Relaxed structures from a DFT study of AlH(CH3)Cl adsorbed on Al/Sc-terminated Al3Sc(111)

They can include metastable forms and reference structures, such as a clean host or a free molecule. Learned potentials proposed many of the starting structures, and made any amorphous part.

A slab (Al49CClH4Sc16), relaxed in rev-vdW-DF2 with the first 32 atoms held:
71
Lattice="11.5808 0 0 -5.7904 10.0292 0 0 0 25" pbc="T T F"
Sc 0 0 6
Al 2.895 0 6
Sc 5.79 0 6
Al 8.686 0 6
Al -1.448 2.507 6
Al 1.448 2.507 6
Al 4.343 2.507 6
Al 7.238 2.507 6
Sc -2.895 5.015 6
Al 0 5.015 6
Sc 2.895 5.015 6
Al 5.79 5.015 6
Al -4.343 7.522 6
Al -1.448 7.522 6
Al 1.448 7.522 6
Al 4.343 7.522 6
Al 1.448 0.836 8.364
Al 4.343 0.836 8.364
Al 7.238 0.836 8.364
Al 10.133 0.836 8.364
Sc 0 3.343 8.364
Al 2.895 3.343 8.364
Sc 5.79 3.343 8.364
Al 8.686 3.343 8.364
Al -1.448 5.85 8.364
Al 1.448 5.85 8.364
Al 4.343 5.85 8.364
Al 7.238 5.85 8.364
Sc -2.895 8.358 8.364
Al 0 8.358 8.364
Sc 2.895 8.358 8.364
Al 5.79 8.358 8.364
Sc 2.893 1.667 10.713
Al -1.431 4.192 10.736
Sc -0.003 6.689 10.716
Sc 5.794 6.678 10.709
Al 1.46 9.18 10.75
Al 0.012 1.665 10.764
Al 5.788 1.701 10.765
Sc 8.696 1.692 10.767
Al 1.409 4.158 10.77
Al 4.372 4.156 10.765
Al 7.208 4.167 10.753
Al -2.899 6.726 10.763
Al 2.895 6.716 10.771
Al -4.338 9.181 10.781
Al -1.481 9.177 10.768
Al 4.332 9.185 10.797
Sc 8.674 5.01 13.043
Sc 2.892 4.996 13.05
Al 2.884 9.934 13.149
Sc 0 10.016 13.065
Al 1.437 2.54 13.167
Al 7.163 2.52 13.174
Al -0.012 4.998 13.217
Al 5.775 4.977 13.247
Al -4.298 7.506 13.199
Al 1.459 7.514 13.242
Al 4.317 7.456 13.208
Al -2.855 9.972 13.191
Sc 5.797 9.998 13.224
Al 4.345 2.507 13.265
Al -1.404 2.552 13.261
Al -1.457 7.516 13.266
H 9.787 2.52 15.012
Al 9.603 0.842 15.437
Cl 0.14 0.149 15.825
H 7.511 1.094 16.901
C 8.497 0.626 17.04
H 2.552 9.587 17.253
H 8.981 1.085 17.916

A slab (Al49CClH4Sc16), relaxed in rev-vdW-DF2 with the first 32 atoms held:
71
Lattice="11.5808 0 0 -5.7904 10.0292 0 0 0 25" pbc="T T F"
Sc 0 0 6
Al 2.895 0 6
Sc 5.79 0 6
Al 8.686 0 6
Al -1.448 2.507 6
Al 1.448 2.507 6
Al 4.343 2.507 6
Al 7.238 2.507 6
Sc -2.895 5.015 6
Al 0 5.015 6
Sc 2.895 5.015 6
Al 5.79 5.015 6
Al -4.343 7.522 6
Al -1.448 7.522 6
Al 1.448 7.522 6
Al 4.343 7.522 6
Al 1.448 0.836 8.364
Al 4.343 0.836 8.364
Al 7.238 0.836 8.364
Al 10.133 0.836 8.364
Sc 0 3.343 8.364
Al 2.895 3.343 8.364
Sc 5.79 3.343 8.364
Al 8.686 3.343 8.364
Al -1.448 5.85 8.364
Al 1.448 5.85 8.364
Al 4.343 5.85 8.364
Al 7.238 5.85 8.364
Sc -2.895 8.358 8.364
Al 0 8.358 8.364
Sc 2.895 8.358 8.364
Al 5.79 8.358 8.364
Sc 2.894 1.67 10.724
Sc 8.691 1.677 10.722
Al 4.345 4.204 10.711
Sc -0.005 6.683 10.717
Sc 5.778 6.693 10.723
Al -4.333 9.177 10.749
Al 0.001 1.709 10.774
Al 5.793 1.705 10.819
Al -1.424 4.168 10.762
Al 1.415 4.16 10.767
Al 7.207 4.181 10.763
Al -2.898 6.734 10.776
Al 2.882 6.743 10.77
Al -1.457 9.187 10.784
Al 1.433 9.202 10.78
Al 4.311 9.181 10.764
Sc 2.899 5.025 13.042
Al 4.289 2.605 13.084
Sc -2.878 5.025 13.054
Al -2.958 9.94 13.149
Sc 5.792 10.02 13.058
Sc 5.772 0.027 13.245
Al -1.398 2.54 13.245
Al 7.357 2.527 13.205
Al 5.796 4.98 13.218
Al -1.481 7.51 13.228
Al 1.489 7.513 13.2
Al 2.936 9.964 13.152
Al 1.448 2.515 13.251
Al 0.005 4.997 13.267
Al -4.338 7.516 13.261
Al 4.331 7.526 13.276
H 4.513 1.323 14.342
Al 6.004 1.953 15.374
Cl 0.364 9.806 15.924
H 5.486 4.132 16.644
C 5.535 3.067 16.91
H 4.557 2.758 17.31
H 6.282 2.94 17.708

A slab (Al49CClH4Sc16), relaxed in rev-vdW-DF2 with the first 32 atoms held:
71
Lattice="11.5808 0 0 -5.7904 10.0292 0 0 0 25" pbc="T T F"
Sc 0 0 6
Al 2.895 0 6
Sc 5.79 0 6
Al 8.686 0 6
Al -1.448 2.507 6
Al 1.448 2.507 6
Al 4.343 2.507 6
Al 7.238 2.507 6
Sc -2.895 5.015 6
Al 0 5.015 6
Sc 2.895 5.015 6
Al 5.79 5.015 6
Al -4.343 7.522 6
Al -1.448 7.522 6
Al 1.448 7.522 6
Al 4.343 7.522 6
Al 1.448 0.836 8.364
Al 4.343 0.836 8.364
Al 7.238 0.836 8.364
Al 10.133 0.836 8.364
Sc 0 3.343 8.364
Al 2.895 3.343 8.364
Sc 5.79 3.343 8.364
Al 8.686 3.343 8.364
Al -1.448 5.85 8.364
Al 1.448 5.85 8.364
Al 4.343 5.85 8.364
Al 7.238 5.85 8.364
Sc -2.895 8.358 8.364
Al 0 8.358 8.364
Sc 2.895 8.358 8.364
Al 5.79 8.358 8.364
Sc 2.895 1.677 10.721
Sc 8.687 1.681 10.717
Sc 5.784 6.689 10.721
Al 0 1.715 10.772
Al 5.795 1.701 10.766
Al -1.429 4.171 10.755
Al 1.419 4.171 10.762
Al 4.366 4.165 10.761
Al 7.205 4.162 10.766
Al -2.91 6.713 10.754
Sc -0.022 6.697 10.77
Al 2.897 6.712 10.751
Al -4.316 9.182 10.767
Al -1.476 9.191 10.762
Al 1.472 9.181 10.782
Al 4.315 9.184 10.772
Sc -2.891 5.012 13.044
Sc 0.008 0.004 13.054
Sc 5.805 0.008 13.09
Sc 2.903 5.019 13.056
Al 8.712 0.006 13.236
Al 4.372 2.55 13.224
Al 0.015 4.964 13.194
Al 5.789 4.99 13.242
Al -4.319 7.532 13.215
Al 1.496 7.541 13.188
Al 4.335 7.539 13.242
Al -2.894 9.999 13.207
Al -1.42 2.527 13.251
Al 1.445 2.514 13.262
Al 7.233 2.529 13.251
Al -1.498 7.546 13.398
H 5.685 0.054 15.107
Al 0.582 8.61 15.511
Cl -1.222 7.281 15.944
H 2.707 9.164 16.844
C 1.826 8.527 17.019
H 2.18 7.499 17.189
H 1.336 8.869 17.945

A slab (Al49CClH4Sc16), relaxed in rev-vdW-DF2 with the first 32 atoms held:
71
Lattice="11.5808 0 0 -5.7904 10.0292 0 0 0 25" pbc="T T F"
Sc 0 0 6
Al 2.895 0 6
Sc 5.79 0 6
Al 8.686 0 6
Al -1.448 2.507 6
Al 1.448 2.507 6
Al 4.343 2.507 6
Al 7.238 2.507 6
Sc -2.895 5.015 6
Al 0 5.015 6
Sc 2.895 5.015 6
Al 5.79 5.015 6
Al -4.343 7.522 6
Al -1.448 7.522 6
Al 1.448 7.522 6
Al 4.343 7.522 6
Al 1.448 0.836 8.364
Al 4.343 0.836 8.364
Al 7.238 0.836 8.364
Al 10.133 0.836 8.364
Sc 0 3.343 8.364
Al 2.895 3.343 8.364
Sc 5.79 3.343 8.364
Al 8.686 3.343 8.364
Al -1.448 5.85 8.364
Al 1.448 5.85 8.364
Al 4.343 5.85 8.364
Al 7.238 5.85 8.364
Sc -2.895 8.358 8.364
Al 0 8.358 8.364
Sc 2.895 8.358 8.364
Al 5.79 8.358 8.364
Sc 2.899 1.664 10.709
Sc 8.683 1.674 10.717
Al -1.435 4.165 10.75
Sc 5.788 6.681 10.713
Al 1.464 9.206 10.736
Al 0 1.702 10.771
Al 5.786 1.711 10.763
Al 1.436 4.17 10.797
Al 4.348 4.166 10.781
Al 7.205 4.162 10.768
Al -2.897 6.716 10.765
Sc 0.01 6.706 10.768
Al 2.907 6.68 10.764
Al -4.313 9.171 10.765
Al -1.478 9.181 10.753
Al 4.304 9.173 10.77
Sc -0.011 10.025 13.043
Al -0.011 4.919 13.15
Sc 8.685 5.001 13.064
Sc 5.787 10.011 13.05
Al 1.422 2.441 13.209
Al -1.436 2.499 13.242
Al 4.388 2.491 13.199
Sc 2.902 4.984 13.223
Al 5.83 4.957 13.191
Al -1.522 7.534 13.176
Al 4.333 7.554 13.167
Al -2.91 9.991 13.247
Al 2.883 10.013 13.218
Al 7.229 2.502 13.266
Al -4.34 7.522 13.265
Al 1.491 7.566 13.263
H 1.103 7.533 15.016
Al 0.921 5.853 15.438
Cl 3.038 5.163 15.824
H -1.162 6.104 16.92
C -0.178 5.63 17.046
H -0.335 4.56 17.25
H 0.317 6.077 17.922

A slab (Al49CClH4Sc16), relaxed in rev-vdW-DF2 with the first 32 atoms held:
71
Lattice="11.5808 0 0 -5.7904 10.0292 0 0 0 25" pbc="T T F"
Sc 0 0 6
Al 2.895 0 6
Sc 5.79 0 6
Al 8.686 0 6
Al -1.448 2.507 6
Al 1.448 2.507 6
Al 4.343 2.507 6
Al 7.238 2.507 6
Sc -2.895 5.015 6
Al 0 5.015 6
Sc 2.895 5.015 6
Al 5.79 5.015 6
Al -4.343 7.522 6
Al -1.448 7.522 6
Al 1.448 7.522 6
Al 4.343 7.522 6
Al 1.448 0.836 8.364
Al 4.343 0.836 8.364
Al 7.238 0.836 8.364
Al 10.133 0.836 8.364
Sc 0 3.343 8.364
Al 2.895 3.343 8.364
Sc 5.79 3.343 8.364
Al 8.686 3.343 8.364
Al -1.448 5.85 8.364
Al 1.448 5.85 8.364
Al 4.343 5.85 8.364
Al 7.238 5.85 8.364
Sc -2.895 8.358 8.364
Al 0 8.358 8.364
Sc 2.895 8.358 8.364
Al 5.79 8.358 8.364
Al 0.015 1.679 10.73
Sc 2.879 1.668 10.726
Sc 0.009 6.705 10.702
Sc 5.783 6.697 10.716
Al 5.772 1.704 10.761
Sc 8.694 1.691 10.753
Al -1.416 4.171 10.813
Al 1.429 4.173 10.754
Al 4.37 4.17 10.758
Al 7.224 4.201 10.759
Al -2.891 6.702 10.796
Al 2.898 6.74 10.767
Al -4.312 9.168 10.755
Al -1.476 9.182 10.766
Al 1.474 9.196 10.765
Al 4.319 9.19 10.761
Sc 2.908 5.025 13.048
Sc -5.774 10.006 13.04
Sc 5.776 0 13.099
Al 7.147 2.487 13.061
Al 0.077 5.042 13.142
Al -1.361 2.435 13.227
Al 1.402 2.524 13.235
Al 4.238 2.514 13.222
Al 5.773 4.988 13.2
Sc 8.7 4.979 13.197
Al -1.47 7.522 13.217
Al 1.494 7.541 13.246
Al -2.917 9.973 13.213
Al 2.925 9.994 13.229
Al -4.325 7.526 13.251
Al 4.338 7.527 13.265
H 0.032 9.983 15.128
Cl 9.278 3.533 15.188
Al 5.77 1.626 15.266
H 5.881 3.579 16.927
C 5.888 2.483 17.02
H 6.821 2.191 17.527
H 5.044 2.188 17.662
